Relaxed point defects in Cu2GeS3 (Cc)

Each is one defect in a periodic cell, named by the atoms that it adds and removes. Nearby atoms may have rearranged, and its site needn't be the most stable one. Unless it was free, the lattice is the bulk crystal's, which may come from another functional.

One interstitial Mg atom (Cu16Ge8MgS24, charge +2), relaxed in r2SCAN:
49
Lattice="-5.3153 -5.6061 6.089 5.3153 -5.6061 -6.089 7.5296 -5.6061 6.0921" pbc="T T T"
Cu 7.514 -8.37 -3.052
Cu 4.283 -6.54 -3.009
S 6.431 -6.529 -2.274
S 3.314 -4.648 -2.257
S 3.243 -8.385 -2.234
Mg 1.024 -1.194 -0.815
Cu 6.509 -10.193 0.022
Cu 3.24 -8.388 0.04
Cu 3.22 -4.618 0.029
Cu 0.034 -10.192 0.096
Ge 6.465 -6.585 0.064
Ge 0.144 -6.622 0.181
S 2.249 -10.275 0.836
S 8.655 -10.231 0.846
S 5.398 -8.387 0.775
S 2.253 -6.509 0.801
S 5.392 -4.658 0.822
S 2.296 -2.664 0.752
Cu 5.324 -8.33 3.038
Cu 8.637 -14.006 3.106
Cu 5.421 -12.139 3.132
Cu -1.022 -8.356 3.127
Cu 2.135 -6.528 3.079
Ge 8.74 -10.312 3.185
Ge 2.233 -10.199 3.2
Ge 5.418 -4.607 3.165
Ge -0.943 -4.577 3.264
S 4.351 -13.999 3.815
S 4.377 -10.248 3.784
S 7.507 -8.5 3.797
S 1.194 -4.621 3.827
S 7.571 -12.17 3.924
S 1.14 -8.394 3.859
S 4.297 -6.516 3.866
S -1.983 -6.511 4.056
Cu 6.771 -8.644 5.922
Cu 4.407 -14.034 6.078
Cu 4.305 -10.228 6.053
Cu 1.207 -8.468 6.124
Ge 4.355 -6.562 6.199
Ge -1.685 -6.539 6.389
S 3.301 -12.157 6.71
S 6.515 -13.998 6.942
S 3.338 -8.399 6.915
S 6.513 -6.584 6.859
S 6.397 -10.463 7.035
S 0.399 -6.526 6.96
Cu 2.745 -12.195 8.825
S 2.271 -10.295 9.918

One interstitial Mg atom (Cu16Ge8MgS24), relaxed in r2SCAN:
49
Lattice="-5.3153 -5.6061 6.089 5.3153 -5.6061 -6.089 7.5296 -5.6061 6.0921" pbc="T T T"
Cu 4.236 -6.563 -3.12
Cu 7.39 -8.34 -3.022
S 3.206 -4.703 -2.395
S 6.377 -6.54 -2.265
S 3.367 -8.429 -2.214
Cu 3.057 -4.76 -0.174
Cu 6.437 -10.325 -0.023
Cu 0.006 -2.89 0.002
Cu -0.008 -10.293 0.114
Cu 3.238 -8.503 0.064
Cu 9.599 -8.434 0.057
Ge 6.446 -6.653 0.088
Ge 0.037 -6.638 0.153
S 5.266 -4.793 0.536
S 8.577 -10.32 0.769
S 5.404 -8.483 0.775
S 2.188 -6.621 0.775
S 2.186 -2.863 0.76
S 2.159 -10.338 0.85
Mg 3.692 -4.733 2.478
Cu -1.078 -8.411 3.043
Cu 5.424 -8.443 3.034
Cu 8.791 -14.037 3.145
Cu 5.346 -12.199 3.062
Ge 8.611 -10.228 3.103
Cu 2.131 -6.734 3.106
Ge 2.272 -10.288 3.181
Ge -0.967 -4.67 3.158
S 4.386 -10.298 3.825
S 1.067 -8.539 3.805
S 7.545 -8.426 3.818
S 1.182 -4.735 3.77
S 4.231 -14.041 3.895
S 7.565 -12.147 3.901
S -2.101 -6.582 3.856
S 4.311 -6.644 3.86
Cu 4.289 -10.307 6.1
Cu 1.19 -8.487 6.073
Ge 4.397 -6.624 6.1
Ge -2.02 -6.625 6.202
S 0.102 -6.59 6.814
S 6.512 -6.606 6.807
S 6.444 -14.041 6.873
S 3.243 -12.161 6.864
S 6.462 -10.317 6.909
S 3.349 -8.413 6.9
Ge 1.044 -9.007 8.755
Cu 3.241 -12.154 9.15
S 2.401 -10.301 10.057
